Relaxed structures from a DFT study of Cl substituting for Si at the coincidence interface of C54 TiSi2(001) with Ti-terminated TiN(111)

They can include metastable forms and reference structures, such as a clean host or a free molecule. Learned potentials proposed many of the starting structures, and made any amorphous part.

A periodic cell (ClN57Si83Ti118), relaxed in r2SCAN with the first 59 atoms held:
259
Lattice="11.873 4.1324 0 2.3153 12.3972 0 -0.4881 -0.3071 22.7451" pbc="T T T"
N 1.489 0.721 18.71
N 5.993 2.881 18.668
N 3.136 3.07 18.7
N 7.623 5.269 18.695
N 4.684 5.479 18.718
N 9.222 7.666 18.739
N 3.45 8.088 18.72
N 10.833 10.036 18.676
N 7.937 10.29 18.726
N 2.166 10.709 18.737
N 12.441 12.46 18.709
N 9.554 12.662 18.678
N 6.671 12.865 18.701
N 11.152 15.067 18.676
N 10.489 5.062 18.759
N 1.853 5.725 18.753
N 12.097 7.457 18.769
N 6.315 7.886 18.763
N 5.061 10.464 18.775
Ti 6.109 4.567 19.762
Ti 10.93 11.698 19.77
Ti 0.026 -0.016 19.913
Ti 4.564 2.109 19.883
Ti 1.655 2.391 19.912
Ti 8.968 4.285 19.94
Ti 7.717 6.919 19.888
Ti 4.81 7.104 19.927
Ti 12.232 9.164 19.925
Ti 9.324 9.356 19.869
Ti 3.497 9.743 19.923
Ti 8.077 11.992 19.931
Ti 5.141 12.143 19.874
Ti 12.467 14.15 19.894
Ti 9.672 14.332 19.906
Ti 3.227 4.673 19.955
Ti 10.572 6.721 20.025
Ti 1.941 7.447 19.95
Ti 6.492 9.552 20.028
Si 1.203 1.204 22.134
Si 3.486 2.709 22.093
Si 8.522 5.519 22.101
Si 6.182 6.657 22.086
Si 1.659 9.376 22.079
Si 10.833 9.557 22.088
Si 8.543 10.79 22.101
Si 3.856 11.013 22.117
Si 8.488 13.602 22.071
Si 10.798 15.091 22.109
Si 3.765 5.577 22.229
Si 1.316 6.602 22.236
Ti 6.071 3.892 22.257
Ti 1.279 3.96 22.319
Ti 10.782 3.991 22.339
Ti 3.899 8.213 22.34
Ti 8.494 8.15 22.325
Ti 6.212 12.269 22.303
Ti 10.915 12.4 22.256
Si 10.831 6.714 22.496
Si 6.184 9.599 22.482
Ti 5.447 2.302 1.52
Ti 12.583 14.699 1.526
Si 3.11 3.712 1.625
Si 7.889 3.709 1.584
Si 5.393 5.044 1.606
Ti 7.831 6.429 1.618
Si 3.059 9.153 1.632
Ti 10.208 10.557 1.588
Si 3.091 11.943 1.615
Si 7.87 11.916 1.642
Si 12.63 11.956 1.592
Si 5.374 13.319 1.599
Si 10.136 13.328 1.559
Ti 0.735 2.283 1.724
Si 10.158 5.082 1.687
Ti 3.075 6.426 1.682
Si 5.509 7.815 1.696
Si 10.202 7.823 1.721
Si 7.831 9.163 1.716
Si 12.523 9.164 1.688
Ti 5.419 10.591 1.699
Si 5.531 3.691 3.731
Si 10.208 12.009 3.667
Si 7.764 13.339 3.717
Si 12.525 13.345 3.728
Ti 10.186 14.718 3.742
Si 0.706 0.883 3.809
Ti 3.095 2.317 3.767
Si 0.757 3.712 3.825
Si 10.277 3.699 3.753
Si 3.078 5.035 3.789
Si 7.811 5.032 3.783
Ti 5.484 6.415 3.79
Ti 10.226 6.438 3.834
Si 3.135 7.834 3.775
Si 7.891 7.811 3.811
Si 5.445 9.182 3.796
Si 10.204 9.202 3.791
Ti 3.073 10.576 3.769
Ti 7.847 10.582 3.798
Ti 12.607 10.596 3.761
Si 5.482 11.999 3.792
Si 11.348 11.462 5.703
Ti 9.038 12.693 5.837
Si 4.381 1.695 5.86
Si 6.662 3.03 5.906
Ti 4.326 4.41 5.912
Ti 9.076 4.409 5.931
Si 2.008 5.812 5.891
Si 6.745 5.787 5.942
Si 11.503 5.769 5.925
Si 4.269 7.146 5.889
Ti 6.67 8.514 5.919
Ti 1.899 8.566 5.867
Si 4.31 9.947 5.888
Si 9.088 9.923 5.884
Si 6.619 11.275 5.893
Ti 4.287 12.691 5.938
Si 11.452 14.12 5.907
Si 13.74 15.451 5.909
Si 1.915 3.01 5.95
Si 9.008 7.136 5.969
Ti 11.433 8.587 5.954
Si 4.369 5.811 8.047
Si 11.369 7.027 7.995
Si 2.055 7.261 7.966
Ti 4.372 8.568 7.987
Si 6.747 9.924 8.012
Si 1.93 9.972 7.987
Si 8.951 11.331 7.951
Ti 11.447 12.624 8.046
Ti 6.654 12.703 7.975
Si 9.133 14.049 7.99
Si 2.003 1.666 8.137
Si 4.32 3.047 8.057
Ti 1.902 4.448 8.067
Ti 6.698 4.406 8.139
Ti 11.485 4.416 8.143
Si 9.104 5.788 8.114
Si 6.671 7.162 8.109
Ti 9.134 8.582 8.104
Cl 11.54 9.938 8.098
Si 4.283 11.28 8.056
Si 11.36 15.41 8.093
Si 7.931 12.043 9.942
Si 3.147 9.364 9.995
Ti 5.645 2.341 10.095
Ti 0.615 2.548 10.137
Ti 3.219 6.743 10.072
Ti 10.283 10.555 10.064
Ti 5.598 10.68 10.102
Ti 12.725 14.919 10.149
Ti 7.843 6.349 10.185
Si 3.201 3.361 10.305
Si 7.922 3.644 10.315
Si 5.296 5.242 10.313
Si 5.578 8.064 10.257
Si 7.906 9.36 10.347
Si 3.39 12 10.347
Si 10.263 13.207 10.312
Si 5.746 13.285 10.347
Si 10.262 5.172 10.37
Si 10.031 7.911 10.415
Si 12.612 12.22 10.383
Si 1.475 5.024 10.504
Ti 3.563 9.805 12.431
Ti 8.058 11.913 12.409
Ti 4.444 2.139 12.522
Ti 9.012 4.322 12.524
Ti 6.191 4.499 12.545
Ti 3.247 4.77 12.503
Ti 10.577 6.669 12.535
Ti 4.859 7.059 12.487
Ti 1.941 7.314 12.505
Ti 6.428 9.483 12.51
Ti 10.938 11.715 12.547
Ti 5.131 12.129 12.54
Ti 9.688 14.368 12.488
Ti -0.081 0.007 12.551
Ti 1.633 2.372 12.563
Ti 12.107 9.046 12.57
Ti 9.32 9.308 12.586
Ti 12.541 14.049 12.619
Ti 7.726 6.945 12.685
N 2.979 1.402 13.733
N 0.114 1.641 13.745
N 7.515 3.585 13.747
N 4.614 3.806 13.689
N 1.717 4.034 13.71
N 6.215 6.181 13.734
N 3.336 6.414 13.719
N 4.928 8.782 13.677
N 2.093 9.009 13.67
N 12.323 10.741 13.697
N 9.426 10.99 13.705
N 6.554 11.188 13.677
N 3.647 11.422 13.721
N 11.034 13.375 13.73
N 8.172 13.587 13.674
N 12.672 15.751 13.749
N 9.101 5.982 13.77
N 10.677 8.339 13.771
N 7.819 8.611 13.765
Ti 1.485 0.681 14.95
Ti 5.977 2.86 14.913
Ti 3.101 3.085 14.945
Ti 4.724 5.471 14.933
Ti 1.828 5.681 14.942
Ti 3.44 8.082 14.915
Ti 10.828 10.049 14.944
Ti 7.925 10.261 14.939
Ti 5.053 10.463 14.915
Ti 2.191 10.682 14.944
Ti 12.445 12.416 14.938
Ti 9.554 12.652 14.911
Ti 6.675 12.859 14.91
Ti 10.473 5.038 14.967
Ti 7.596 5.253 14.968
Ti 12.093 7.43 14.963
Ti 9.212 7.666 14.996
Ti 6.318 7.866 14.968
Ti 11.173 15.04 14.952
N -0.011 -0.031 16.233
N 4.482 2.135 16.196
N 1.603 2.364 16.228
N 8.99 4.323 16.229
N 6.092 4.535 16.206
N 3.211 4.755 16.213
N 10.602 6.707 16.246
N 7.71 6.932 16.244
N 4.82 7.147 16.221
N 1.955 7.365 16.214
N 12.21 9.106 16.227
N 9.317 9.322 16.233
N 6.435 9.537 16.23
N 3.569 9.749 16.218
N 10.936 11.714 16.206
N 8.049 11.932 16.205
N 5.182 12.137 16.21
N 12.565 14.104 16.217
N 9.67 14.317 16.199
Ti 2.982 1.422 17.488
Ti 0.113 1.652 17.53
Ti 7.489 3.601 17.465
Ti 4.591 3.821 17.469
Ti 1.722 4.041 17.521
Ti 9.102 5.991 17.524
Ti 6.203 6.215 17.49
Ti 3.337 6.421 17.502
Ti 10.722 8.383 17.515
Ti 7.811 8.598 17.531
Ti 4.947 8.825 17.526
Ti 2.057 9.037 17.494
Ti 12.334 10.777 17.481
Ti 9.434 10.981 17.465
Ti 6.556 11.201 17.509
Ti 3.681 11.427 17.495
Ti 11.06 13.389 17.47
Ti 8.182 13.6 17.471
Ti 12.685 15.782 17.516

A slab (ClN57Si83Ti118, net moment 8.9 μB), relaxed in r2SCAN with the first 59 atoms held:
259
Lattice="11.873 4.1324 0 2.3153 12.3972 0 0 0 33.44" pbc="T T F"
N 5.993 2.881 12.629
N 10.833 10.036 12.637
N 9.554 12.662 12.638
N 11.152 15.067 12.637
N 1.489 0.721 12.671
N 3.136 3.07 12.661
N 10.489 5.062 12.72
N 7.623 5.269 12.656
N 4.684 5.479 12.679
N 1.853 5.725 12.714
N 12.097 7.457 12.729
N 9.222 7.666 12.7
N 6.315 7.886 12.724
N 3.45 8.088 12.681
N 7.937 10.29 12.687
N 5.061 10.464 12.736
N 2.166 10.709 12.698
N 12.441 12.46 12.67
N 6.671 12.865 12.661
Ti 6.109 4.567 13.722
Ti 10.93 11.698 13.731
Ti 4.564 2.109 13.843
Ti 7.717 6.919 13.849
Ti 9.324 9.356 13.83
Ti 5.141 12.143 13.834
Ti 1.655 2.391 13.873
Ti 8.968 4.285 13.901
Ti 3.227 4.673 13.916
Ti 4.81 7.104 13.888
Ti 1.941 7.447 13.91
Ti 12.232 9.164 13.885
Ti 3.497 9.743 13.884
Ti 8.077 11.992 13.892
Ti 2.341 12.381 13.874
Ti 12.467 14.15 13.855
Ti 9.672 14.332 13.866
Ti 10.572 6.721 13.986
Ti 6.492 9.552 13.988
Si 6.182 6.657 16.047
Si 10.833 9.557 16.049
Si 13.532 13.508 16.039
Si 8.488 13.602 16.032
Si 1.203 1.204 16.094
Si 3.486 2.709 16.054
Si 8.522 5.519 16.061
Si 8.543 10.79 16.062
Si 3.856 11.013 16.078
Si 10.798 15.091 16.07
Ti 6.071 3.892 16.218
Si 3.765 5.577 16.19
Si 1.316 6.602 16.196
Ti 10.915 12.4 16.217
Ti 1.279 3.96 16.28
Ti 10.782 3.991 16.3
Ti 3.899 8.213 16.301
Ti 8.494 8.15 16.286
Ti 6.212 12.269 16.264
Si 6.184 9.599 16.443
Si 10.831 6.714 16.457
Cl 1.842 5.711 4.666
Ti 4.484 2.154 6.509
Ti 1.606 2.345 6.516
Ti 8.991 4.333 6.501
Ti 6.106 4.555 6.506
Ti 3.23 4.761 6.504
Ti 10.606 6.72 6.516
Ti 7.728 6.945 6.513
Ti 4.866 7.172 6.517
Ti 1.959 7.387 6.507
Ti 12.205 9.11 6.508
Ti 9.336 9.332 6.516
Ti 6.459 9.549 6.513
Ti 3.577 9.767 6.52
Ti 10.928 11.739 6.507
Ti 8.066 11.942 6.504
Ti 5.188 12.154 6.511
Ti 2.313 12.373 6.514
Ti 12.565 14.117 6.508
Ti 9.681 14.339 6.502
N 3.338 6.436 7.649
N 12.331 10.783 7.649
N 2.989 1.427 7.674
N 7.486 3.608 7.664
N 4.614 3.817 7.664
N 1.723 4.04 7.651
N 11.982 5.778 7.681
N 9.106 5.998 7.676
N 6.223 6.217 7.676
N 10.705 8.38 7.676
N 7.838 8.604 7.68
N 4.957 8.825 7.681
N 2.077 9.057 7.674
N 9.446 10.995 7.671
N 6.569 11.213 7.675
N 3.691 11.432 7.682
N 11.064 13.396 7.667
N 8.181 13.61 7.667
N 12.685 15.786 7.672
Ti 1.489 0.703 8.909
Ti 5.983 2.883 8.885
Ti 3.099 3.1 8.893
Ti 10.484 5.058 8.912
Ti 7.601 5.275 8.895
Ti 4.713 5.492 8.887
Ti 1.841 5.707 8.898
Ti 12.102 7.45 8.904
Ti 9.22 7.665 8.91
Ti 6.334 7.883 8.915
Ti 3.454 8.095 8.905
Ti 10.837 10.055 8.89
Ti 7.948 10.271 8.906
Ti 5.07 10.486 8.911
Ti 2.188 10.709 8.904
Ti 12.448 12.446 8.885
Ti 9.563 12.664 8.889
Ti 6.681 12.879 8.897
Ti 11.185 15.062 8.894
N 4.484 2.151 10.164
N 1.604 2.376 10.188
N 8.989 4.336 10.175
N 6.099 4.554 10.16
N 3.213 4.767 10.174
N 10.605 6.72 10.189
N 7.724 6.94 10.188
N 4.83 7.16 10.185
N 1.955 7.376 10.175
N 12.218 9.111 10.181
N 9.332 9.321 10.182
N 6.448 9.542 10.197
N 3.57 9.764 10.19
N 10.948 11.72 10.166
N 8.058 11.936 10.173
N 5.184 12.152 10.185
N 12.565 14.123 10.172
N 9.676 14.334 10.158
N 14.179 16.513 10.192
Ti 7.494 3.608 11.427
Ti 4.592 3.827 11.43
Ti 6.207 6.224 11.442
Ti 12.337 10.777 11.442
Ti 9.439 10.984 11.431
Ti 11.063 13.396 11.428
Ti 8.186 13.605 11.438
Ti 2.983 1.428 11.451
Ti 1.724 4.045 11.481
Ti 11.985 5.788 11.488
Ti 9.106 5.997 11.476
Ti 3.337 6.426 11.471
Ti 10.723 8.379 11.471
Ti 7.819 8.6 11.485
Ti 4.952 8.828 11.498
Ti 2.057 9.043 11.456
Ti 6.563 11.204 11.479
Ti 3.68 11.436 11.462
Ti 12.684 15.791 11.475
Ti 4.929 1.938 18.234
Ti 12.066 14.338 18.24
Si 7.365 3.339 18.288
Si 2.591 3.354 18.341
Si 4.875 4.688 18.304
Ti 7.312 6.075 18.314
Si 2.537 8.793 18.341
Ti 9.693 10.208 18.314
Si 2.576 11.589 18.329
Si 12.119 11.599 18.313
Si 9.618 12.94 18.293
Si 4.855 12.961 18.306
Si 9.641 4.722 18.382
Ti 2.561 6.074 18.393
Ti 12.09 6.054 18.425
Si 4.996 7.46 18.4
Si 9.687 7.473 18.43
Si 7.316 8.815 18.422
Si 12.011 8.816 18.398
Ti 4.9 10.229 18.408
Si 7.357 11.559 18.363
Si 4.986 3.318 20.426
Si 7.274 4.663 20.449
Si 7.243 12.959 20.445
Ti 9.661 14.336 20.438
Si 12.069 15.714 20.448
Si 0.163 0.521 20.515
Ti 2.572 1.941 20.485
Si 2.527 4.681 20.504
Ti 4.927 6.056 20.486
Ti 9.69 6.066 20.526
Si 7.333 7.444 20.501
Si 2.589 7.47 20.508
Si 12.093 7.476 20.514
Si 4.899 8.808 20.505
Si 9.656 8.842 20.512
Ti 2.553 10.202 20.487
Ti 7.307 10.217 20.521
Ti 12.059 10.229 20.502
Si 4.959 11.628 20.506
Si 9.733 11.618 20.469
Si 12.006 12.958 20.451
Si 6.117 2.61 22.549
Si 1.361 2.632 22.638
Ti 3.775 4.003 22.6
Ti 8.513 4.005 22.578
Si 1.407 5.386 22.631
Si 6.168 5.402 22.568
Si 10.934 5.4 22.637
Si 3.71 6.747 22.632
Si 8.478 6.772 22.627
Ti 6.122 8.144 22.618
Ti 10.877 8.143 22.626
Si 3.762 9.513 22.627
Si 8.525 9.524 22.632
Si 6.062 10.89 22.624
Ti 3.721 12.27 22.625
Ti 8.471 12.265 22.592
Ti 13.22 12.268 22.625
Si 6.124 13.649 22.605
Si 10.878 13.66 22.596
Si 13.184 15.026 22.599
Si 10.824 10.867 22.65
Si 1.409 1.263 24.742
Si 3.722 2.63 24.738
Ti 6.131 4.002 24.674
Si 8.512 5.397 24.706
Si 6.118 6.733 24.719
Si 6.144 9.527 24.744
Si 3.704 10.879 24.745
Si 8.521 10.875 24.738
Si 8.483 13.675 24.703
Si 13.245 13.693 24.722
Si 10.783 15.043 24.722
Ti 1.375 4.013 24.809
Ti 10.889 4.004 24.78
Si 3.799 5.372 24.757
Si 1.344 6.731 24.788
Si 10.856 6.776 24.789
Ti 3.734 8.14 24.811
Ti 8.496 8.134 24.795
Si 10.926 9.505 24.778
Ti 6.117 12.264 24.795
Ti 10.874 12.304 24.801
Ti 4.928 1.907 26.848
Si 9.582 4.825 26.806
Si 5.068 7.357 26.844
Si 4.796 13.008 26.844
Si 9.531 13.091 26.838
Ti 11.989 14.395 26.823
Si 2.688 3.323 26.858
Si 7.299 3.363 26.854
Si 4.999 4.61 26.87
Ti 12.088 6.032 26.867
Ti 2.662 6.116 26.87
Ti 7.327 6.07 26.858
Si 9.916 7.522 26.895
Si 7.157 8.844 26.862
Si 2.304 8.887 26.86
Ti 4.927 10.21 26.859
Ti 9.772 10.197 26.857
Si 12.176 11.416 26.911
Si 7.498 11.492 26.874
Si 2.672 11.55 26.873

A slab (ClN57Si83Ti118, net moment 9.8 μB), relaxed in r2SCAN with the first 59 atoms held:
259
Lattice="11.873 4.1324 0 2.3153 12.3972 0 0 0 33.44" pbc="T T F"
N 5.993 2.881 12.629
N 10.833 10.036 12.637
N 9.554 12.662 12.638
N 11.152 15.067 12.637
N 1.489 0.721 12.671
N 3.136 3.07 12.661
N 10.489 5.062 12.72
N 7.623 5.269 12.656
N 4.684 5.479 12.679
N 1.853 5.725 12.714
N 12.097 7.457 12.729
N 9.222 7.666 12.7
N 6.315 7.886 12.724
N 3.45 8.088 12.681
N 7.937 10.29 12.687
N 5.061 10.464 12.736
N 2.166 10.709 12.698
N 12.441 12.46 12.67
N 6.671 12.865 12.661
Ti 6.109 4.567 13.722
Ti 10.93 11.698 13.731
Ti 4.564 2.109 13.843
Ti 7.717 6.919 13.849
Ti 9.324 9.356 13.83
Ti 5.141 12.143 13.834
Ti 1.655 2.391 13.873
Ti 8.968 4.285 13.901
Ti 3.227 4.673 13.916
Ti 4.81 7.104 13.888
Ti 1.941 7.447 13.91
Ti 12.232 9.164 13.885
Ti 3.497 9.743 13.884
Ti 8.077 11.992 13.892
Ti 2.341 12.381 13.874
Ti 12.467 14.15 13.855
Ti 9.672 14.332 13.866
Ti 10.572 6.721 13.986
Ti 6.492 9.552 13.988
Si 6.182 6.657 16.047
Si 10.833 9.557 16.049
Si 13.532 13.508 16.039
Si 8.488 13.602 16.032
Si 1.203 1.204 16.094
Si 3.486 2.709 16.054
Si 8.522 5.519 16.061
Si 8.543 10.79 16.062
Si 3.856 11.013 16.078
Si 10.798 15.091 16.07
Ti 6.071 3.892 16.218
Si 3.765 5.577 16.19
Si 1.316 6.602 16.196
Ti 10.915 12.4 16.217
Ti 1.279 3.96 16.28
Ti 10.782 3.991 16.3
Ti 3.899 8.213 16.301
Ti 8.494 8.15 16.286
Ti 6.212 12.269 16.264
Si 6.184 9.599 16.443
Si 10.831 6.714 16.457
Ti 4.488 2.155 6.504
Ti 1.608 2.373 6.51
Ti 8.99 4.333 6.506
Ti 6.106 4.551 6.503
Ti 3.222 4.767 6.507
Ti 10.603 6.722 6.513
Ti 7.722 6.941 6.51
Ti 4.84 7.161 6.512
Ti 1.958 7.377 6.51
Ti 12.215 9.114 6.511
Ti 9.335 9.328 6.511
Ti 6.455 9.548 6.514
Ti 3.575 9.77 6.515
Ti 10.95 11.723 6.502
Ti 8.069 11.939 6.505
Ti 5.189 12.158 6.512
Ti 2.312 12.38 6.511
Ti 12.569 14.12 6.505
Ti 9.687 14.336 6.499
N 2.988 1.429 7.669
N 7.487 3.607 7.662
N 4.602 3.824 7.662
N 1.723 4.041 7.671
N 11.983 5.781 7.675
N 9.105 5.998 7.674
N 6.219 6.217 7.67
N 3.337 6.436 7.67
N 10.717 8.386 7.674
N 7.835 8.604 7.674
N 4.955 8.823 7.676
N 2.077 9.044 7.672
N 12.332 10.782 7.669
N 9.449 10.995 7.667
N 6.569 11.213 7.671
N 3.691 11.435 7.677
N 11.066 13.393 7.661
N 8.183 13.608 7.662
N 12.685 15.787 7.67
Ti 1.488 0.704 8.904
Ti 5.984 2.88 8.884
Ti 3.102 3.097 8.897
Ti 10.485 5.057 8.91
Ti 7.602 5.276 8.893
Ti 4.717 5.49 8.892
Ti 1.841 5.707 8.904
Ti 12.099 7.447 8.909
Ti 9.216 7.665 8.908
Ti 6.334 7.882 8.91
Ti 3.455 8.1 8.91
Ti 10.832 10.054 8.895
Ti 7.947 10.27 8.903
Ti 5.069 10.488 8.909
Ti 2.19 10.711 8.903
Ti 12.447 12.45 8.89
Ti 9.564 12.664 8.885
Ti 6.682 12.879 8.895
Ti 11.183 15.062 8.893
N 4.486 2.15 10.164
N 1.604 2.374 10.187
N 8.989 4.336 10.173
N 6.1 4.553 10.16
N 3.214 4.766 10.177
N 10.604 6.72 10.19
N 7.723 6.94 10.186
N 4.831 7.161 10.185
N 1.955 7.378 10.178
N 12.216 9.111 10.184
N 9.331 9.321 10.183
N 6.448 9.542 10.194
N 3.571 9.765 10.191
N 10.947 11.72 10.165
N 8.058 11.936 10.171
N 5.184 12.152 10.183
N 12.565 14.125 10.173
N 9.678 14.332 10.156
N 14.18 16.515 10.19
Ti 7.493 3.609 11.425
Ti 4.593 3.826 11.432
Ti 6.208 6.224 11.443
Ti 12.336 10.777 11.444
Ti 9.438 10.984 11.431
Ti 11.062 13.396 11.428
Ti 8.186 13.605 11.437
Ti 2.983 1.427 11.451
Ti 1.724 4.044 11.482
Ti 11.985 5.788 11.489
Ti 9.107 5.997 11.475
Ti 3.337 6.426 11.472
Ti 10.722 8.378 11.473
Ti 7.82 8.6 11.484
Ti 4.952 8.828 11.498
Ti 2.057 9.044 11.457
Ti 6.563 11.204 11.478
Ti 3.681 11.435 11.461
Ti 12.684 15.79 11.473
Ti 4.932 1.944 18.233
Ti 12.069 14.343 18.237
Si 7.37 3.345 18.295
Si 2.592 3.355 18.342
Si 4.874 4.689 18.312
Ti 7.312 6.072 18.316
Si 2.538 8.8 18.342
Ti 9.694 10.208 18.306
Si 2.58 11.59 18.332
Si 12.119 11.601 18.31
Si 9.622 12.948 18.288
Si 4.857 12.961 18.311
Si 9.639 4.72 18.384
Ti 2.557 6.073 18.393
Ti 12.091 6.055 18.43
Si 4.995 7.458 18.405
Si 9.683 7.468 18.427
Si 7.316 8.811 18.42
Si 12.008 8.812 18.396
Ti 4.904 10.232 18.41
Si 7.359 11.557 18.352
Si 4.986 3.322 20.444
Si 9.73 11.618 20.441
Si 7.246 12.956 20.419
Si 12.009 12.969 20.442
Ti 9.649 14.34 20.443
Si 0.158 0.525 20.529
Ti 2.565 1.945 20.487
Si 2.53 4.679 20.515
Si 7.271 4.662 20.465
Ti 4.937 6.052 20.497
Ti 9.694 6.062 20.525
Si 7.338 7.442 20.501
Si 2.583 7.477 20.496
Si 12.103 7.478 20.521
Si 4.897 8.81 20.507
Si 9.669 8.839 20.495
Ti 2.547 10.209 20.497
Ti 7.3 10.22 20.508
Ti 12.072 10.226 20.496
Si 4.954 11.629 20.517
Si 12.066 15.718 20.458
Si 6.111 2.621 22.599
Ti 3.778 4.016 22.622
Ti 8.514 4.017 22.601
Si 6.17 5.395 22.637
Si 8.47 6.743 22.61
Si 3.708 6.788 22.597
Ti 6.119 8.137 22.613
Ti 10.868 8.13 22.625
Si 3.764 9.527 22.636
Si 8.516 9.518 22.588
Si 6.063 10.867 22.642
Si 10.829 10.885 22.583
Ti 3.717 12.285 22.643
Ti 8.479 12.276 22.557
Ti 13.227 12.278 22.615
Si 6.141 13.618 22.565
Si 10.88 13.678 22.567
Si 13.185 15.044 22.624
Si 1.353 2.627 22.659
Si 1.412 5.384 22.664
Si 10.931 5.402 22.663
Si 3.671 2.463 24.657
Si 8.431 5.425 24.75
Si 3.805 5.524 24.744
Si 6.072 6.743 24.731
Ti 8.506 8.154 24.709
Si 10.905 9.537 24.716
Si 3.72 10.893 24.748
Si 8.513 10.88 24.672
Ti 10.887 12.285 24.71
Si 8.519 13.634 24.696
Si 13.261 13.661 24.742
Si 10.783 15.04 24.727
Si 1.38 1.277 24.815
Ti 6.068 3.968 24.793
Ti 10.843 4.021 24.839
Si 1.334 6.765 24.791
Si 10.82 6.788 24.805
Ti 3.743 8.154 24.791
Si 6.17 9.457 24.803
Ti 6.091 12.259 24.786
Ti 1.426 3.996 24.881
Si 3.787 3.903 26.511
Si 7.405 3.229 26.844
Ti 4.956 10.229 26.836
Ti 9.692 10.239 26.843
Si 7.427 11.392 26.763
Si 9.625 12.953 26.805
Ti 7.289 14.117 26.843
Ti 12.056 14.416 26.824
Si 9.37 4.849 26.905
Ti 11.942 6.007 26.934
Ti 2.599 6.13 26.931
Ti 7.095 6.154 26.88
Si 9.621 7.511 26.904
Si 7.311 8.802 26.921
Si 2.471 8.935 26.864
Si 11.929 9.059 26.889
Si 2.717 11.535 26.863
Si 12.125 11.678 26.893
Si 4.737 13.022 26.954
Si 1.798 3.617 27.699
Cl 4.965 6.189 28.232
